Relaxed structures: amorphous SiO2/HfO2 with an oxide layer of 75% Ti and 25% Zr

Each slab has the added oxide between SiO2 below and HfO2 above. Learned potentials melted, quenched and relaxed it. DFT then relaxed only its middle, for up to 12 steps.

A slab (Hf24O112Si24Ti6Zr2), relaxed in r2SCAN:
168
Lattice="10.5 0 0 0 10.5 0 0 0 29" pbc="T T F"
O 7.008 1.477 5.305
O 7.602 4.289 5.338
O 7.91 9.407 5.39
O 3.692 1.853 5.505
O 3.615 4.779 5.606
O 8.846 6.849 5.563
O 2.352 7.379 5.681
O 5.194 10.15 5.709
O 0.074 8.82 5.913
Si 6.789 10.482 5.949
O 2.514 9.981 6.007
Si 7.038 2.917 6.075
Si 9.007 8.393 6.116
Si 7.943 5.652 6.21
Si 3.836 0.393 6.259
Si 3.943 3.288 6.26
Si 2.973 6.073 6.428
Si 1.629 8.667 6.402
O 6.534 6.389 6.523
O 5.534 3.272 6.615
O 8.116 2.613 7.241
O 1.665 5.462 7.179
O 4.109 6.675 7.434
O 2.869 3.189 7.489
O 8.678 5.124 7.574
O 6.96 10.434 7.57
O 8.649 8.45 7.714
O 0.127 3.354 7.793
O 3.984 0.674 7.865
Si 5.672 6.67 7.854
Si 1.584 4.051 7.957
O 1.655 8.47 8.028
Si 9.042 3.619 8.089
O 6.181 8.06 8.55
Si 7.398 9.168 8.49
O 5.913 5.393 8.822
O 0.125 9.827 9.411
Si 3.738 0.65 9.461
O 1.78 4.316 9.538
Si 1.504 8.993 9.532
O 8.811 3.589 9.699
O 2.929 1.972 9.848
O 7.951 9.716 9.876
O 2.82 9.87 9.892
O 5.132 0.689 10.291
Si 2.802 3.456 10.438
Si 5.516 5.153 10.401
O 4.187 4.262 10.529
Si 9.427 10.011 10.456
O 1.243 7.913 10.754
O 9.649 0.986 11.022
Si 8.278 4.088 11.149
O 6.69 4.289 11.062
O 5.335 6.556 11.196
O 8.992 5.437 11.715
O 9.561 8.996 11.735
O 5.673 9.137 11.661
Si 5.675 0.245 11.765
O 2.138 3.244 11.858
Si 0.388 8.154 12.143
O 7.161 0.694 12.177
Si 5.379 7.712 12.333
O 8.578 3.109 12.401
Zr 8.939 1.262 12.797
O 4.726 0.907 12.949
O 3.908 7.909 13.018
O 10.461 6.927 13.092
O 1.285 9.145 13.086
Si 1.385 3.168 13.241
Si 9.697 5.484 13.197
O 0.374 4.395 13.352
O 0.602 1.753 13.503
O 6.428 7.417 13.523
Ti 2.775 8.81 14.079
O 2.568 3.334 14.343
Ti 5.303 1.726 14.523
O 6.396 3.157 14.483
O 8.715 5.254 14.495
O 9.416 0.249 14.605
O 2.583 10.476 14.873
O 6.591 0.571 14.996
Ti 0.859 0.485 15.068
O 2.094 7.501 15.09
Hf 6.605 7.676 15.468
Hf 7.635 4.037 15.723
Ti 8.09 0.224 15.951
O 6.347 5.664 16.009
O 5.065 8.742 15.964
O 8.051 8.928 15.96
O 4.308 2.16 16.081
O 0.933 5.159 16.14
O 0.999 1.947 16.203
O 8.599 2.207 16.223
Si 2.048 6.356 16.176
Zr 2.544 3.468 16.253
O 3.419 5.479 16.279
O 0.504 9.711 16.511
O 6.427 3.636 17.568
O 1.527 7.048 17.579
O 6.422 0.399 17.669
Hf 10.081 2.209 17.745
O 9.034 4.175 17.67
Hf 5.236 5.619 17.723
O 6.572 7.467 17.682
O 9.106 0.254 17.819
O 3.798 0.282 18.027
O 3.895 3.788 17.969
O 4.093 7.325 18.039
O 9.46 7.423 17.984
Hf 5.129 9.113 17.998
Hf 5.049 1.994 18.111
O 1.114 3.642 18.146
Ti 10.35 9.155 18.066
Hf 10.493 5.609 18.157
O 1.106 1.12 18.846
O 1.349 9.084 19.202
Hf 7.659 3.871 19.301
O 6.546 5.589 19.332
Hf 7.806 7.4 19.305
Ti 2.517 0.252 19.424
Hf 7.676 0.341 19.36
Hf 2.599 7.371 19.365
Hf 2.581 3.995 19.493
O 6.554 9.128 19.543
O 6.489 2.103 19.611
O 9.076 2.212 19.631
O 1.299 5.68 19.676
O 3.629 2.086 19.812
O 3.821 5.578 19.83
O 9.064 5.585 19.802
O 9.077 9.162 19.796
O 3.789 9.081 19.851
O 7.888 0.347 21.477
O 2.639 0.365 21.478
O 7.889 3.848 21.472
O 2.639 3.858 21.471
O 2.639 7.367 21.475
O 7.889 7.351 21.476
O 5.168 0.356 21.671
O 10.418 0.358 21.674
O 5.168 3.855 21.667
O 10.418 3.855 21.673
O 5.168 7.359 21.669
O 10.416 7.36 21.675
Hf 4.053 2.106 21.956
Hf 9.304 2.105 21.959
Hf 4.056 5.607 21.953
Hf 9.306 5.604 21.958
Hf 4.051 9.108 21.96
Hf 9.302 9.107 21.962
Hf 1.389 0.36 23.065
Hf 6.637 0.351 23.062
Hf 1.393 3.858 23.06
Hf 6.641 3.85 23.057
Hf 1.391 7.361 23.062
Hf 6.639 7.351 23.06
O 2.686 2.114 23.433
O 7.933 2.099 23.43
O 2.689 5.611 23.426
O 7.938 5.595 23.43
O 2.684 9.112 23.435
O 7.933 9.096 23.436
O 0.243 2.11 23.489
O 5.492 2.104 23.484
O 0.248 5.61 23.484
O 5.495 5.604 23.481
O 0.241 9.113 23.491
O 5.491 9.104 23.488

A slab (Hf24O112Si24Ti6Zr2), relaxed in r2SCAN:
168
Lattice="10.5 0 0 0 10.5 0 0 0 29" pbc="T T F"
O 0.666 5.363 5.208
O 9.705 2.914 5.29
O 4.953 0.424 5.649
O 2.442 7.147 5.578
O 10.183 0.298 5.717
O 7.594 1.298 5.729
O 0.193 8.203 5.815
O 2.316 9.972 5.815
Si 10.303 4.247 6.024
Si 0.956 6.766 6.032
Si 9.18 1.547 6.067
O 4.221 5.457 6.057
O 5.508 2.968 6.184
Si 6.073 1.426 6.331
O 6.653 5.391 6.322
O 4.506 8.368 6.277
Si 0.749 9.684 6.28
Si 3.874 9.891 6.352
O 9.153 5.271 6.483
Si 3.725 6.947 6.514
Si 5.353 4.503 6.701
O 0.578 3.699 7.345
Si 7.882 5.614 7.327
O 0.909 6.389 7.631
O 9.308 1.839 7.665
O 6.154 0.969 7.897
O 0.769 9.697 7.914
O 3.804 10.355 7.916
O 7.91 7.113 7.978
O 3.369 6.848 8.11
O 5.13 4.514 8.322
Si 10.492 2.656 8.441
O 7.689 4.542 8.549
O 1.204 1.643 8.819
Si 2.011 6.292 8.817
Si 4.909 0.551 8.866
Si 0.789 0.117 9.277
O 2.344 4.852 9.475
Si 6.295 4.597 9.61
Si 7.807 7.091 9.598
O 9.875 3.364 9.735
O 4.454 1.777 9.796
O 7.622 8.657 9.868
O 5.215 9.819 9.884
O 9.875 0.107 10.136
O 6.559 6.191 10.095
O 1.614 7.288 10.054
O 9.184 6.696 10.408
O 1.843 10.204 10.469
O 7.234 3.579 10.626
O 4.893 4.317 10.642
Si 6.569 9.525 10.661
Si 3.315 4.601 10.764
O 7.301 0.462 10.896
Si 8.799 3.421 10.957
Si 8.874 0.531 11.348
Si 4.225 2.26 11.317
O 2.886 3.178 11.441
Si 1.942 7.023 11.607
O 9.098 2.053 11.809
O 3.033 5.854 11.757
Si 9.515 6.167 11.895
O 9.342 4.583 11.96
O 6.333 8.85 12.113
O 3.792 0.879 12.23
Ti 2.399 10.123 12.173
O 5.434 2.535 12.39
O 0.56 6.571 12.385
O 2.477 8.284 12.482
O 8.839 10.096 12.709
O 8.576 6.859 13.023
Ti 7.125 9.785 13.445
O 1.404 0.136 13.553
Ti 5.102 1.468 13.779
O 5.087 10.07 14.017
O 7.016 1.135 14.113
O 3.188 5.643 14.683
Zr 8.878 7.422 14.837
O 4.17 2.446 14.99
O 8.456 3.338 15.029
Zr 1.636 6.865 14.978
O 0.122 8.44 14.974
O 7.505 8.934 14.967
O 5.916 4.76 15.113
O 5.184 7.22 15.187
Ti 8.373 1.613 15.29
O 10.377 5.888 15.308
Si 4.633 5.71 15.417
O 2.713 8.698 15.502
Hf 1.2 10.16 15.49
Hf 4.671 9.009 15.674
O 9.955 0.733 15.883
Ti 7.465 4.481 16.098
O 2.495 0.926 16.3
O 8.098 6.211 16.273
Si 3.879 1.735 16.438
O 5.111 0.62 16.468
O 1.615 6.613 16.942
O 7.75 1.404 16.955
O 4.284 5.496 17.028
Hf 10.124 5.668 17.35
O 6.537 3.97 17.609
O 8.899 4.132 17.571
O 5.219 8.802 17.603
O 3.959 2.703 17.73
O 0.54 9.718 17.655
Ti 9.551 0.301 17.755
O 1.033 4.235 17.943
O 8.082 9.654 18.007
Hf 6.282 0.247 18.123
Hf 2.604 5.52 18.398
O 9.674 7.287 18.532
Hf 5.696 5.523 18.618
O 9.726 1.736 18.871
O 7.049 6.787 18.863
O 4.444 0.276 19.051
Hf 7.92 3.229 19.201
O 4.161 6.676 19.27
O 6.528 1.756 19.365
Hf 0.845 8.435 19.399
Hf 0.827 2.98 19.546
O 1.483 6.603 19.5
Hf 8.107 8.266 19.519
Hf 4.439 8.679 19.49
O 2.183 1.548 19.714
Hf 4.017 2.114 19.663
O 2.768 4.088 19.924
O 2.6 9.228 19.965
O 6.339 9.364 19.975
O 9.723 9.468 20.046
O 9.634 4.097 20.067
O 6.279 4.317 20.057
O 0.93 2.994 21.669
O 4.433 2.992 21.664
O 7.931 2.996 21.663
O 0.939 8.245 21.651
O 4.433 8.243 21.661
O 7.932 8.245 21.654
O 0.936 0.274 21.848
O 4.437 0.271 21.86
O 7.934 0.273 21.855
O 0.938 5.52 21.853
O 4.436 5.519 21.854
O 7.936 5.523 21.852
Hf 2.686 4.404 22.147
Hf 6.186 4.406 22.143
Hf 9.684 4.408 22.148
Hf 2.685 9.657 22.139
Hf 6.186 9.657 22.145
Hf 9.685 9.66 22.133
Hf 0.934 1.739 23.249
Hf 4.436 1.742 23.249
Hf 7.936 1.744 23.247
Hf 0.938 6.997 23.237
Hf 4.437 6.99 23.244
Hf 7.937 6.995 23.24
O 2.685 3.036 23.623
O 6.183 3.037 23.618
O 9.679 3.04 23.625
O 2.68 8.288 23.614
O 6.189 8.285 23.617
O 9.687 8.291 23.604
O 2.682 0.594 23.668
O 6.188 0.594 23.675
O 9.688 0.596 23.665
O 2.688 5.846 23.669
O 6.186 5.844 23.668
O 9.687 5.851 23.667

A slab (Hf24O112Si24Ti6Zr2), relaxed in r2SCAN:
168
Lattice="10.5 0 0 0 10.5 0 0 0 29" pbc="T T F"
O 9.567 7.525 5.096
O 6.724 8.22 5.075
O 1.742 6.793 5.552
O 4.538 7.1 5.596
Si 8.147 7.855 5.864
Si 5.357 8.448 6.013
Si 0.199 6.823 6.074
O 7.968 3.675 6.245
O 10.166 5.298 6.324
Si 3.17 6.574 6.324
O 4.016 9.436 6.355
O 6.979 1.038 6.537
O 5.403 3.307 6.525
O 3.407 5.007 6.576
O 8.493 9.266 6.646
O 7.877 6.436 6.709
Si 6.842 2.643 6.872
Si 8.683 5.002 6.93
O 6.141 8.973 7.37
Si 7.304 10.127 7.358
Si 4.506 4.257 7.491
O 0.11 7.643 7.476
O 3.148 7.397 7.729
Si 3.329 9.028 7.803
O 1.824 9.548 8.053
O 5.345 5.358 8.405
O 6.963 2.756 8.482
O 3.683 3.305 8.502
O 8.854 4.557 8.503
Si 0.592 8.653 8.64
O 7.638 0.006 8.884
O 9.391 1.949 9.13
O 4.172 9.455 9.119
O 10.077 9.801 9.123
Si 8.357 3.216 9.306
Si 9.03 0.422 9.573
O 0.99 7.639 9.791
Si 5.424 5.304 10.031
Si 3.922 2.956 10.082
O 3.861 1.368 10.28
O 5.322 3.727 10.486
O 6.826 5.915 10.54
O 4.044 6.011 10.543
Si 4.156 10.293 10.524
O 7.551 8.41 10.635
O 8.362 3.449 10.927
O 2.827 3.692 11.036
O 8.508 0.282 11.103
O 5.679 10.242 11.079
O 9.415 6.601 11.171
Si 0.484 7.048 11.191
Si 7.824 6.954 11.278
Si 7.203 9.801 11.388
Si 2.962 5.249 11.517
O 1.445 5.798 11.504
O 3.019 9.74 11.587
O 0.772 8.263 12.201
Si 8.454 3.221 12.549
Si 1.923 9.291 12.73
O 7.392 7.099 12.819
O 7.553 1.926 12.957
O 3.646 5.488 12.964
O 7.241 9.644 13.009
O 9.996 3.076 13.173
O 7.732 4.395 13.372
O 0.991 10.469 13.39
O 2.604 8.54 13.989
Ti 7.492 0.588 14.131
O 1.752 4.265 14.215
Si 7.867 7.771 14.204
O 4.576 3.22 14.308
O 9.187 8.72 14.335
Si 0.417 3.413 14.482
Ti 3.545 4.712 14.572
Ti 10.333 10.073 14.775
O 8.434 6.392 14.924
O 9.042 0.782 15.078
Ti 7.188 4.761 15.094
O 5.656 5.647 15.099
O 6.043 0.55 15.154
O 6.616 8.172 15.202
O 1.02 2.106 15.335
O 9.976 4.148 15.614
Hf 5.047 2.06 15.818
O 3.5 6.276 15.786
O 0.566 6.688 15.763
Zr 2.186 7.83 15.787
O 6.846 3.134 16.017
Ti 5.296 7.275 16.11
O 3.32 0.99 16.223
Ti 9.617 5.825 16.266
O 0.644 9.411 16.286
Si 2.242 2.149 16.403
O 3.24 3.499 16.445
O 4.045 8.643 16.46
O 7.756 5.236 16.9
O 1.64 2.325 17.936
O 5.328 2.413 17.936
O 5.94 7.538 17.869
O 1.995 7.804 18.012
Zr 7.133 3.682 18.061
O 9.865 5.519 18.107
O 9.009 7.918 18.08
O 5.399 4.974 18.213
O 9.06 2.859 18.264
O 5.571 10.177 18.301
O 8.983 10.429 18.254
O 2.044 4.961 18.381
Hf 0.235 9.133 18.4
Hf 3.735 9.143 18.421
O 2.057 10.264 18.37
Hf 3.767 3.876 18.505
Hf 7.358 9.088 18.579
Hf 0.3 3.816 18.674
Hf 5.482 1.174 19.698
Hf 8.977 1.329 19.724
Hf 5.652 6.388 19.675
Hf 2.055 6.508 19.69
Hf 9.09 6.543 19.704
O 3.903 7.604 19.707
Hf 1.967 1.162 19.789
O 7.141 2.347 19.766
O 3.665 2.376 19.84
O 7.41 5.135 19.944
O 0.33 7.676 19.902
O 7.296 7.695 20.017
O 0.305 2.393 20.106
O 0.24 10.367 20.143
O 3.832 5.139 20.197
O 3.795 10.368 20.201
O 7.298 10.377 20.2
O 0.284 5.118 20.272
O 2.046 1.018 21.848
O 5.558 1.019 21.845
O 9.051 1.025 21.846
O 2.054 6.267 21.84
O 5.55 6.27 21.843
O 9.05 6.272 21.84
O 2.052 3.738 22.037
O 5.551 3.74 22.033
O 9.051 3.745 22.041
O 2.049 8.99 22.038
O 5.55 8.992 22.042
O 9.05 8.995 22.037
Hf 0.302 4.857 22.323
Hf 3.801 4.856 22.324
Hf 7.3 4.859 22.323
Hf 0.3 10.11 22.329
Hf 3.8 10.104 22.328
Hf 7.3 10.11 22.33
Hf 2.05 2.271 23.431
Hf 5.552 2.273 23.427
Hf 9.05 2.272 23.432
Hf 2.049 7.518 23.426
Hf 5.549 7.519 23.429
Hf 9.049 7.522 23.425
O 0.298 0.977 23.806
O 3.803 0.976 23.798
O 7.304 0.978 23.806
O 0.303 6.226 23.795
O 3.801 6.223 23.799
O 7.299 6.227 23.797
O 0.302 3.42 23.855
O 3.801 3.418 23.854
O 7.298 3.421 23.852
O 0.298 8.667 23.854
O 3.797 8.666 23.857
O 7.3 8.668 23.855

A slab (Hf24O112Si24Ti6Zr2), relaxed in r2SCAN:
168
Lattice="10.5 0 0 0 10.5 0 0 0 29" pbc="T T F"
O 8.241 4.316 5.206
O 5.349 4.508 5.339
O 0.232 5.026 5.325
O 10.277 2.437 5.728
O 2.716 5.594 5.739
O 0.695 7.567 5.796
Si 9.689 3.949 5.912
Si 6.854 4.629 6.021
O 0.072 10.287 5.974
Si 1.188 6.043 6.143
O 8.18 1.117 6.168
O 2.595 9.152 6.155
Si 3.985 4.705 6.264
O 5.634 1.477 6.388
Si 9.772 1.103 6.526
O 3.477 3.138 6.503
O 6.851 6.189 6.531
Si 0.996 9.025 6.462
O 5.046 8.304 6.967
Si 7.044 1.832 7.083
Si 4.295 1.884 7.2
O 6.988 3.467 7.172
Si 3.743 9.258 7.304
O 3.729 0.395 7.517
O 9.613 4.097 7.539
O 4.532 5.652 7.515
Si 5.669 6.847 7.47
O 0.929 5.877 7.754
O 0.747 9.041 8.073
O 9.845 1.242 8.177
O 7.288 1.22 8.579
O 4.702 2.615 8.585
Si 10.188 5.199 8.577
O 3.22 8.6 8.697
O 8.946 6.193 8.862
O 6.398 7.083 8.895
Si 1.728 8.767 9.327
Si 8.719 1.153 9.383
Si 7.69 6.647 9.708
O 2.51 3.1 9.801
O 0.21 4.466 9.935
Si 4.094 2.827 10.07
O 1.303 7.432 10.125
O 8.904 10.216 10.054
O 1.642 9.995 10.39
O 7.2 5.393 10.533
O 8.167 7.87 10.563
O 8.763 2.173 10.681
Si 1.554 4.017 10.729
O 5.067 3.967 10.695
O 2.495 5.284 10.982
O 4.029 1.659 11.215
Si 8.761 9.161 11.25
Si 2.028 6.744 11.415
Si 6.301 4.559 11.519
O 3.433 7.499 11.67
O 10.248 8.925 11.883
Si 1.026 9.944 11.898
O 1.32 3.4 12.219
Si 8.328 2.392 12.272
O 7.461 3.773 12.338
O 0.578 0.908 12.379
O 7.869 9.483 12.5
O 0.993 6.653 12.654
Si 4.272 1.634 12.825
O 5.777 5.516 12.796
O 7.313 1.342 12.882
O 8.204 6.709 12.881
O 4.82 0.078 13.032
O 2.084 9.49 12.989
Zr 3.864 8.677 13.136
O 5.21 2.916 13.153
O 9.553 2.659 13.352
O 5.906 8.086 13.352
Ti 0.809 2.258 13.515
Si 6.732 6.721 13.517
Ti 9.897 6.966 13.572
O 3.051 1.791 13.934
Zr 6.722 10.185 13.896
Ti 5.967 4.099 14.37
O 9.561 8.383 14.626
O 9.764 5.705 14.814
O 3.426 7.845 14.825
O 6.819 5.996 14.989
O 8.157 0.352 15.223
O 5.605 1.261 15.297
O 4.65 3.99 15.438
O 7.501 3.603 15.473
O 0.339 0.542 15.595
O 1.451 2.794 15.733
O 6.232 8.936 15.739
O 2.131 5.583 15.764
Hf 3.843 2.119 15.902
Hf 9.561 9.678 16.055
Hf 7.356 1.833 16.317
Hf 8.474 5.404 16.269
Ti 2.619 7.279 16.267
O 1.07 8.287 16.536
Ti 1.446 4.307 16.791
O 2.851 0.672 17.04
O 10.036 4.357 17.006
Hf 0.956 1.306 17.36
Ti 6.064 8.819 17.445
O 9.014 1.906 17.497
O 3.176 3.433 17.478
O 9.191 7.007 17.529
O 4.002 7.665 17.489
O 5.779 2.305 17.573
O 7.765 9.806 17.645
O 10.418 10.066 18.007
O 5.123 10.354 18.244
O 7.831 4.797 18.258
O 1.74 6.295 18.294
Hf 0.436 7.881 18.369
O 6.605 7.375 18.47
O 0.966 3.354 18.58
Si 5.704 1.294 18.805
Hf 9.399 3.512 18.889
Hf 8.738 0.019 19.311
Hf 8.188 6.582 19.299
Hf 3.419 6.908 19.317
Hf 3.236 10.198 19.27
O 1.978 1.258 19.351
Hf 2.838 3.185 19.416
O 1.981 8.659 19.383
O 7.074 1.15 19.566
O 4.438 1.706 19.776
O 3.973 5.014 19.778
O 9.401 8.447 19.77
O 9.748 1.661 19.874
O 9.753 5.255 19.875
O 4.44 8.576 19.941
O 3.174 3.336 21.485
O 8.423 3.33 21.486
O 3.173 6.831 21.485
O 8.422 6.833 21.485
O 3.172 10.33 21.484
O 8.422 10.332 21.486
O 0.453 3.331 21.682
O 5.702 3.331 21.683
O 0.451 6.827 21.682
O 5.702 6.833 21.681
O 0.449 10.33 21.682
O 5.702 10.332 21.682
Hf 4.59 1.581 21.966
Hf 9.838 1.581 21.968
Hf 4.588 5.082 21.969
Hf 9.838 5.079 21.969
Hf 4.588 8.582 21.968
Hf 9.837 8.578 21.968
Hf 1.926 3.33 23.072
Hf 7.175 3.331 23.072
Hf 1.925 6.828 23.072
Hf 7.174 6.831 23.071
Hf 1.924 10.329 23.069
Hf 7.176 10.331 23.073
O 3.222 1.582 23.437
O 8.473 1.584 23.444
O 3.222 5.084 23.444
O 8.469 5.082 23.44
O 3.223 8.581 23.442
O 8.473 8.581 23.444
O 0.781 1.581 23.495
O 6.03 1.581 23.497
O 0.779 5.079 23.498
O 6.028 5.083 23.496
O 0.781 8.579 23.492
O 6.031 8.584 23.495

A slab (Hf24O112Si24Ti6Zr2), relaxed in r2SCAN:
168
Lattice="10.5 0 0 0 10.5 0 0 0 29" pbc="T T F"
O 6.974 1.133 5.167
O 4.211 0.313 5.347
O 1.548 0.157 5.391
O 9.504 0.503 5.357
O 8.792 3.213 5.356
Si 8.408 1.641 5.755
O 10.424 8.464 5.884
Si 5.689 0.572 6.017
O 9.564 5.928 6.005
Si 2.854 0.858 6.063
O 3.076 2.492 6.138
Si 0.152 10.073 6.05
Si 8.686 4.574 6.302
O 7.142 5.053 6.283
O 6.045 9.573 6.512
Si 9.586 7.378 6.782
O 4.683 4.481 6.9
O 8.088 7.968 6.881
O 5.433 1.809 7.054
Si 4.251 2.934 7.2
Si 5.97 5.375 7.347
O 8.391 1.663 7.39
O 5.741 6.997 7.426
Si 6.633 8.383 7.424
O 2.651 0.529 7.673
O 0.504 2.255 7.728
O 0.215 10.229 7.686
O 9.149 4.119 7.796
Si 9.465 2.589 8.192
Si 1.196 0.878 8.307
O 10.138 7.206 8.315
O 3.826 2.789 8.739
O 6.43 4.784 8.783
O 6.766 9.087 8.866
Si 10.189 8.232 9.596
O 9.337 9.643 9.635
O 9.354 1.947 9.693
O 4.02 8.924 9.659
O 1.297 8.456 9.761
O 1.438 0.952 9.89
Si 5.613 8.654 10.008
Si 4.595 2.41 10.158
O 5.068 0.862 10.302
Si 9.114 0.519 10.496
O 6.059 3.053 10.536
O 5.637 7.067 10.465
Ti 6.443 4.8 10.588
Si 2.682 8.615 10.576
O 9.484 7.397 10.761
O 7.672 0.728 11.152
O 3.068 7.21 11.305
O 3.604 2.728 11.375
O 4.806 5.026 11.449
O 8.028 5.288 11.43
O 6.008 9.319 11.418
Si 6.127 0.438 11.484
Si 1.307 0.547 11.466
Si 4.519 6.585 11.636
O 10.216 0.312 11.69
O 2.328 9.788 11.661
Si 9.068 6.421 11.954
O 1.639 1.698 12.531
O 1.994 4.37 12.619
O 10.482 5.977 12.584
Si 2.691 2.915 12.671
O 5.69 0.876 12.966
O 4.898 6.98 13.141
O 8.323 7.299 13.111
Si 0.882 5.082 13.565
O 8.007 10.016 14.146
O 3.317 2.812 14.185
O 10.36 3.977 14.162
Ti 5.806 6.59 14.648
Zr 5.972 10.357 14.647
O 6.607 4.957 14.656
Ti 8.457 8.158 14.677
O 4.126 9.445 14.684
O 1.57 5.831 14.829
O 6.591 8.278 15.035
O 7.309 1.733 15.231
Ti 8.869 0.663 15.335
O 10.371 1.69 15.333
O 10.022 9.195 15.384
Si 10.375 3.284 15.617
O 8.632 6.827 15.9
Ti 3.112 2.786 15.989
Hf 6.968 3.614 16.04
O 4.742 6.484 16.045
O 1.363 3.664 16.312
O 2.585 1.102 16.351
O 4.97 2.922 16.436
O 8.992 3.715 16.37
Zr 3.454 9.677 16.431
O 1.58 7.827 16.521
O 5.24 0.2 16.571
Ti 1.613 5.879 16.72
Si 0.293 8.792 16.743
O 8.577 0.212 17.019
O 6.791 5.176 17.628
O 0.924 10.004 17.645
O 0.101 5.611 17.667
O 3.096 5.494 17.825
Hf 8.583 6.453 17.861
O 9.808 8.17 17.897
O 3.858 8.273 17.922
Hf 5.06 6.582 18
O 6.969 2.673 18.059
Hf 5.104 1.604 18.164
O 3.199 2.762 18.163
O 6.87 7.691 18.162
O 10.348 2.251 18.413
Hf 1.699 1.304 18.558
O 3.612 0.258 18.672
Hf 8.459 1.324 18.657
O 6.504 0.314 19.02
O 8.655 5.088 19.454
Hf 6.823 4.073 19.607
Hf 3.21 4.198 19.642
O 5.067 5.252 19.606
Hf 10.406 3.995 19.654
Hf 7.038 9.011 19.693
Hf 10.474 9.044 19.698
Hf 3.238 9.066 19.731
O 8.875 10.296 19.806
O 1.497 5.085 19.933
O 5.175 2.674 20.02
O 1.509 10.419 20.02
O 8.7 7.801 20.143
O 1.652 7.875 20.086
O 5.13 8.154 20.144
O 1.687 2.615 20.161
O 8.509 2.705 20.197
O 3.378 3.818 21.79
O 6.889 3.816 21.792
O 10.386 3.818 21.793
O 3.382 9.066 21.784
O 6.89 9.066 21.786
O 10.385 9.066 21.785
O 3.38 1.289 21.984
O 6.886 1.288 21.982
O 10.383 1.29 21.987
O 3.384 6.538 21.985
O 6.882 6.536 21.981
O 10.382 6.537 21.985
Hf 1.632 2.405 22.276
Hf 5.133 2.403 22.268
Hf 8.634 2.407 22.274
Hf 1.632 7.652 22.267
Hf 5.134 7.653 22.269
Hf 8.633 7.654 22.267
Hf 3.381 5.066 23.376
Hf 6.883 5.069 23.375
Hf 10.382 5.067 23.378
Hf 3.382 10.314 23.371
Hf 6.885 10.317 23.371
Hf 10.383 10.314 23.372
O 5.13 3.771 23.74
O 1.635 9.017 23.741
O 5.134 9.021 23.74
O 8.636 9.02 23.742
O 1.632 0.96 23.802
O 5.133 0.962 23.794
O 8.632 0.964 23.801
O 1.635 3.77 23.752
O 8.638 3.772 23.751
O 1.631 6.214 23.799
O 5.134 6.214 23.802
O 8.629 6.215 23.799
